Relaxed surfaces of TeIn2O6 (P321)

Miller indices refer to the conventional cell with roughly a = 8.9 Å, c = 4.8 Å. A slab's termination, or an adsorbate's site, needn't be the most stable one. Unless it was free, the lattice is the bulk crystal's, which may come from another functional.

A (10-10) slab (12 In, 36 O and 6 Te atoms), relaxed in r2SCAN+rVV10:
54
Lattice="4.8234 0 0 0 8.903 0 0 0 29.1536" pbc="T T F"
O 1.287 4.682 7.102
O 1.303 7.823 7.14
O 1.678 1.551 7.261
In 0.243 6.168 7.939
Te 2.31 0.073 8.199
In 2.237 3.328 8.252
O 3.47 7.474 8.729
O 3.557 1.311 8.973
O 3.758 4.579 9.094
O 1.315 8.703 9.78
O 1.051 5.773 9.895
O 1.075 2.979 10.018
In 4.801 1.16 10.746
Te 4.8 4.396 10.7
In 2.481 7.045 10.706
O 3.75 2.953 11.39
O 3.735 5.685 11.646
O 3.55 8.638 11.71
O 1.026 4.527 12.31
O 1.372 1.294 12.423
O 1.382 7.433 12.55
In 2.4 3.103 12.987
Te 2.449 8.854 13.293
In 0.011 6.045 13.562
O 3.536 1.429 13.886
O 3.453 4.485 14.268
O 3.54 7.593 14.263
O 1.371 0.034 14.886
O 1.283 3.142 14.891
O 1.287 5.881 15.267
In 4.812 1.594 15.592
Te 2.374 4.402 15.861
In 2.424 7.555 16.166
O 3.441 2.982 16.603
O 3.451 5.746 16.73
O 3.798 0.076 16.844
O 1.273 4.187 17.443
O 1.088 1.234 17.507
O 1.074 7.405 17.763
In 2.343 2.593 18.447
In 0.022 5.611 18.407
Te 0.023 8.848 18.453
O 3.749 7.431 19.136
O 3.772 1.322 19.258
O 3.509 4.252 19.373
O 1.066 0.128 20.059
O 1.266 5.763 20.18
O 1.354 3.022 20.425
In 2.586 7.78 20.901
Te 2.513 4.525 20.955
In 4.581 1.716 21.214
O 3.145 6.002 21.893
O 3.521 3.372 22.013
O 3.537 0.23 22.051

A (11-20) slab (18 In, 54 O and 9 Te atoms), relaxed in r2SCAN+rVV10 with the first 27 atoms held:
81
Lattice="4.8234 0 0 0 15.4204 0 0 0 26.7307" pbc="T T F"
In 0 4.857 11.621
In 0 10.564 11.621
O 3.535 3.168 11.79
O 1.288 12.252 11.79
O 1.368 1.702 11.929
O 3.455 13.718 11.929
O 1.064 6.784 11.971
O 3.76 8.637 11.971
In 0 0 12.112
O 3.76 6.123 13.116
O 1.064 9.297 13.116
O 1.368 4.164 13.188
O 3.455 11.256 13.188
Te 2.452 2.57 13.269
Te 0 7.71 13.269
Te 2.372 12.85 13.269
O 3.535 0.99 13.49
O 1.288 14.43 13.49
O 3.535 3.552 14.526
O 1.288 11.869 14.526
In 2.412 5.449 14.575
In 2.412 9.972 14.575
O 1.368 1.843 14.69
O 1.064 7.049 14.72
O 3.76 8.371 14.72
O 3.455 13.577 14.69
In 2.412 0 15.109
O 1.419 4.549 7.257
O 3.405 10.871 7.257
O 4.011 1.173 7.417
O 0.813 14.247 7.417
O 3.554 6.136 7.48
O 1.27 9.284 7.48
In 0.287 2.931 7.711
In 4.537 12.49 7.711
In 0 7.71 7.915
Te 0 0 8.68
O 1.372 1.388 8.657
Te 2.455 5.204 8.725
Te 2.369 10.216 8.725
O 3.452 14.032 8.657
O 3.488 3.602 8.785
O 1.336 11.818 8.785
O 1.33 6.703 9.103
O 3.494 8.718 9.103
O 1.277 4.14 9.964
O 3.546 11.281 9.964
O 3.914 0.799 10.22
In 2.462 2.269 10.161
In 2.362 13.152 10.161
O 0.91 14.622 10.22
O 3.468 5.876 10.255
O 1.355 9.545 10.255
In 2.412 7.71 10.704
In 0.041 2.851 16.026
In 4.782 12.569 16.026
O 1.373 4.485 16.252
O 3.45 10.936 16.252
O 3.401 6.075 16.411
O 1.423 9.345 16.411
O 3.74 0.938 16.462
In 0 7.71 16.547
O 1.083 14.483 16.462
O 1.055 1.569 17.542
O 3.768 13.852 17.542
O 3.67 3.639 17.59
O 1.153 11.781 17.59
Te 0 0 17.789
Te 2.404 5.103 17.776
Te 2.419 10.317 17.776
O 1.167 6.607 17.947
O 3.657 8.814 17.947
In 2.6 2.231 18.724
In 2.223 13.189 18.724
O 1.543 3.966 19.038
O 3.28 11.455 19.038
O 3.753 0.678 19.213
O 3.378 5.961 19.22
O 1.445 9.459 19.22
O 1.07 14.742 19.213
In 2.412 7.71 19.259

A (11-20) slab (30 In, 90 O and 15 Te atoms), relaxed in r2SCAN+rVV10 with the first 54 atoms held:
135
Lattice="4.8234 0 0 0 15.4204 0 0 0 35.6337" pbc="T T F"
O 3.535 0.99 13.49
O 1.288 14.43 13.49
O 3.535 3.552 14.526
O 1.288 11.869 14.526
In 2.412 5.449 14.575
In 2.412 9.972 14.575
O 1.368 1.843 14.69
O 1.064 7.049 14.72
O 3.76 8.371 14.72
O 3.455 13.577 14.69
In 2.412 0 15.109
In 0 2.854 16.073
In 0 12.567 16.073
O 1.288 4.542 16.242
O 3.535 10.878 16.242
O 3.76 0.926 16.422
O 3.455 6.008 16.38
O 1.368 9.413 16.38
O 1.064 14.494 16.422
In 0 7.71 16.564
O 1.064 1.587 17.567
O 3.455 3.546 17.639
O 1.368 11.875 17.639
O 3.76 13.833 17.567
Te 0 0 17.72
Te 2.372 5.14 17.72
Te 2.452 10.28 17.72
O 1.288 6.72 17.942
O 3.535 8.701 17.942
In 2.412 2.261 19.026
O 1.288 4.159 18.978
O 3.535 11.262 18.978
In 2.412 13.159 19.026
O 3.455 5.867 19.142
O 1.368 9.554 19.142
O 3.76 0.661 19.172
O 1.064 14.759 19.172
In 2.412 7.71 19.561
In 0 4.857 20.524
In 0 10.564 20.524
O 3.535 3.168 20.693
O 1.288 12.252 20.693
O 1.368 1.702 20.832
O 3.455 13.718 20.832
O 1.064 6.784 20.874
O 3.76 8.637 20.874
In 0 0 21.015
O 3.76 6.123 22.019
O 1.064 9.297 22.019
O 1.368 4.164 22.091
O 3.455 11.256 22.091
Te 2.452 2.57 22.172
Te 0 7.71 22.172
Te 2.372 12.85 22.172
O 1.434 4.553 7.242
O 3.39 10.867 7.242
O 4.027 1.181 7.393
O 0.797 14.239 7.393
O 3.563 6.143 7.459
O 1.26 9.277 7.459
In 0.309 2.932 7.711
In 4.514 12.488 7.711
In 0 7.71 7.92
Te 0 0 8.655
O 1.381 1.384 8.664
Te 2.471 5.212 8.706
Te 2.352 10.208 8.706
O 3.442 14.036 8.664
O 3.505 3.609 8.778
O 1.318 11.811 8.778
O 1.338 6.701 9.102
O 3.485 8.719 9.102
O 1.291 4.135 9.935
O 3.532 11.285 9.935
O 3.925 0.815 10.194
In 2.478 2.285 10.172
O 3.479 5.883 10.238
O 1.344 9.537 10.238
In 2.346 13.135 10.172
O 0.899 14.605 10.194
In 2.412 7.71 10.724
In 0.043 4.855 11.57
In 4.78 10.566 11.57
O 3.551 3.198 11.814
O 1.273 12.223 11.814
O 1.391 1.695 11.928
O 3.433 13.726 11.928
In 0 0 12.042
O 1.057 6.77 11.979
O 3.767 8.65 11.979
O 3.753 6.132 13.106
O 1.07 9.288 13.106
O 1.372 4.163 13.171
O 3.452 11.257 13.171
Te 2.457 2.568 13.278
Te 0 7.71 13.277
Te 2.366 12.852 13.278
O 3.537 0.99 22.407
O 1.287 14.43 22.407
O 3.541 3.551 23.418
O 1.282 11.87 23.418
In 2.429 5.448 23.512
In 2.394 9.972 23.512
O 1.372 1.825 23.585
O 1.057 7.033 23.621
O 3.767 8.388 23.621
O 3.451 13.595 23.585
In 2.412 0 24.044
In 0.044 2.846 24.92
In 4.779 12.574 24.92
O 1.38 4.476 25.17
O 3.444 10.945 25.17
O 3.404 6.078 25.335
O 1.419 9.342 25.335
O 3.742 0.944 25.382
O 1.082 14.477 25.382
In 0 7.71 25.45
O 1.061 1.564 26.447
O 3.763 13.857 26.447
O 3.675 3.639 26.496
O 1.149 11.782 26.496
Te 0 0 26.706
Te 2.405 5.099 26.697
Te 2.418 10.321 26.697
O 1.167 6.604 26.856
O 3.657 8.817 26.856
In 2.605 2.228 27.628
In 2.219 13.192 27.628
O 1.548 3.96 27.956
O 3.275 11.461 27.956
O 3.755 0.678 28.13
O 3.376 5.96 28.139
O 1.447 9.461 28.139
O 1.069 14.742 28.13
In 2.412 7.71 28.167
